Relaxed point defects in Cs3VS4 (Pnma)

Each is one defect in a periodic cell, named by the atoms that it adds and removes. Nearby atoms may have rearranged, and its site needn't be the most stable one. Unless it was free, the lattice is the bulk crystal's, which may come from another functional.

P in place of one S atom (Cs24PS31V8, charge +1), loosely relaxed in r2SCAN:
64
Lattice="9.8064 0 9.7977 -9.8064 0 9.7977 0 -11.6018 9.7977" pbc="T T T"
Cs -1.474 -2.721 4.046
S 1.71 -1.038 4.46
V 2.733 -2.819 5.11
Cs -4.492 -0.458 6.972
Cs 5.431 -0.485 6.973
S 2.84 -2.812 7.263
S -2.078 -2.91 7.488
Cs 0.5 -5.302 7.748
Cs 0.34 -0.474 7.743
S 0.27 -8.7 9.152
S 3.247 -6.887 9.419
V -2.212 -2.923 9.635
V 2.245 -8.695 10.015
S -3.286 -4.695 10.24
S 6.53 -1.229 10.314
S -3.215 -1.13 10.267
S -0.209 -2.927 10.447
Cs 3.408 -3.182 10.72
Cs -6.409 -2.665 10.722
Cs -0.453 -11.123 11.778
Cs -0.433 -6.264 11.846
S 2.066 -8.71 12.153
S -2.878 -8.675 12.324
Cs 4.491 -6.328 12.748
Cs -5.281 -6.182 12.75
Cs -1.47 -2.904 13.863
S 4.737 -2.899 14.076
S -5.069 -2.839 14.098
S 1.689 -4.641 14.195
S -8.1 -4.592 14.254
S 1.73 -1.086 14.277
V -2.761 -8.725 14.473
V 7.132 -8.73 14.578
V 2.732 -2.892 14.883
S -1.77 -10.547 15.061
S -1.708 -6.972 15.14
S -4.755 -8.703 15.303
S 8.177 -6.982 15.28
S 5.13 -8.726 15.373
Cs 1.361 -8.86 15.482
Cs -4.496 -5.321 16.747
Cs 5.384 -5.293 16.66
S 2.837 -2.951 17.037
S -2.072 -2.925 17.297
Cs 0.374 -5.328 17.457
Cs 0.455 -0.515 17.595
S 3.264 -7.656 18.314
Cs 6.742 -8.457 18.596
P 3.45 -9.757 18.726
Cs -3.546 -8.643 18.753
S -0.097 -8.673 19.027
S -6.541 -10.481 19.189
V -2.196 -2.965 19.446
V 1.887 -8.601 19.788
S -3.19 -4.779 20.041
S -0.19 -2.948 20.253
Cs -0.525 -11.191 21.727
Cs -0.521 -6.199 21.832
S 2.066 -8.725 21.899
S -2.79 -8.691 22.232
Cs 4.536 -11.181 22.461
Cs -5.293 -11.086 22.513
S -1.665 -10.528 24.998
Cs 1.51 -8.802 25.399

P in place of one S atom (Cs24PS31V8, charge +3), loosely relaxed in r2SCAN:
64
Lattice="9.8064 0 9.7977 -9.8064 0 9.7977 0 -11.6018 9.7977" pbc="T T T"
Cs -1.525 -2.853 4.017
S 1.598 -1.244 4.355
Cs -4.461 -0.454 6.986
S 2.727 -2.893 7.226
Cs 5.301 -0.701 7.287
S -2.009 -2.87 7.539
Cs 0.365 -0.527 7.59
Cs 0.509 -5.349 7.819
S 0.34 -8.809 9.146
S 3.276 -6.921 9.394
V -2.163 -2.812 9.69
V 2.315 -8.747 9.985
S -3.166 -1.009 10.276
S -3.264 -4.545 10.363
S -0.173 -2.828 10.509
S 6.558 -1.463 10.515
Cs 3.386 -3.172 10.698
Cs -6.409 -2.744 10.679
Cs -0.469 -11.152 11.816
Cs -0.331 -6.228 11.846
S 2.176 -8.774 12.121
S -2.844 -8.658 12.366
Cs -5.364 -6.253 12.677
Cs 4.397 -6.226 12.717
Cs -1.601 -2.981 13.886
S -5.155 -2.954 14.099
S 4.666 -2.886 14.065
S 1.609 -4.557 14.175
S -8.164 -4.805 14.287
S 1.697 -0.971 14.317
V -2.812 -8.618 14.512
V 6.859 -8.783 14.915
V -7.165 -2.978 14.868
V 2.665 -2.816 14.871
S -1.851 -6.794 15.123
S -1.77 -10.377 15.188
Cs 1.101 -8.478 15.172
S -4.817 -8.656 15.295
S 7.945 -7.06 15.466
S 4.547 -8.733 15.678
Cs 5.404 -5.005 16.634
Cs -4.578 -5.345 16.756
S 2.792 -2.903 17.018
Cs 0.362 -5.243 17.41
S -2.121 -2.977 17.389
Cs 0.414 -0.572 17.739
P 4.259 -8.933 17.757
S 3.495 -7.049 18.548
S 0.201 -8.713 18.561
Cs -3.484 -8.637 18.722
Cs 7.123 -7.753 18.96
S -6.453 -10.506 19.138
V 2.213 -8.752 19.083
V -2.178 -3.156 19.535
S -3.154 -5.003 20.062
S -0.163 -3.156 20.304
S 2.486 -9.337 21.057
Cs -0.52 -11.177 21.77
Cs -0.516 -6.412 21.826
Cs -5.425 -11.299 22.522
S -3.067 -8.807 22.605
Cs 4.762 -11.301 22.663
S -1.94 -10.501 25.359
Cs 1.585 -8.913 25.507

P in place of one S atom (Cs24PS31V8, charge +2, atomic moments summing to 0.9 μB), loosely relaxed in r2SCAN:
64
Lattice="9.8064 0 9.7977 -9.8064 0 9.7977 0 -11.6018 9.7977" pbc="T T T"
Cs -1.522 -2.921 4.011
S 1.602 -1.253 4.347
Cs -4.451 -0.452 6.993
S 2.756 -2.892 7.222
Cs 5.3 -0.627 7.306
S -2.011 -2.875 7.533
Cs 0.383 -0.488 7.596
Cs 0.509 -5.335 7.803
S 0.356 -8.801 9.129
S 3.281 -6.908 9.421
V -2.156 -2.828 9.683
V 2.321 -8.74 10.002
S -3.171 -1.035 10.286
S -3.245 -4.557 10.373
S -0.16 -2.836 10.496
S 6.561 -1.44 10.523
Cs 3.393 -3.17 10.699
Cs -6.382 -2.755 10.672
Cs -0.488 -11.145 11.835
Cs -0.35 -6.228 11.884
S 2.125 -8.764 12.137
S -2.844 -8.64 12.356
Cs -5.43 -6.315 12.585
Cs 4.398 -6.256 12.755
Cs -1.598 -2.956 13.885
S -5.151 -2.972 14.077
S 4.664 -2.868 14.074
S 1.615 -4.565 14.199
S -8.163 -4.807 14.291
S 1.681 -0.985 14.321
V -2.785 -8.625 14.501
V 6.862 -8.784 14.868
V -7.155 -2.982 14.867
V 2.663 -2.815 14.887
S -1.777 -10.414 15.144
S -1.811 -6.816 15.13
S -4.796 -8.647 15.29
Cs 1.149 -8.544 15.273
S 7.944 -7.055 15.447
S 4.615 -8.78 15.635
Cs 5.391 -5.044 16.643
Cs -4.56 -5.344 16.741
S 2.795 -2.883 17.033
Cs 0.384 -5.281 17.441
S -2.129 -2.967 17.382
Cs 0.399 -0.566 17.719
P 4.247 -8.913 17.793
S 3.49 -7.072 18.503
S 0.099 -8.7 18.633
Cs -3.459 -8.625 18.726
Cs 7.072 -7.754 18.913
S -6.44 -10.505 19.175
V 2.144 -8.775 19.193
V -2.181 -3.129 19.528
S -3.151 -4.975 20.075
S -0.161 -3.136 20.292
S 2.404 -9.228 21.242
Cs -0.498 -11.139 21.72
Cs -0.439 -6.482 21.731
Cs -5.417 -11.263 22.547
S -3.046 -8.784 22.55
Cs 4.711 -11.261 22.626
S -1.923 -10.516 25.298
Cs 1.56 -8.909 25.416
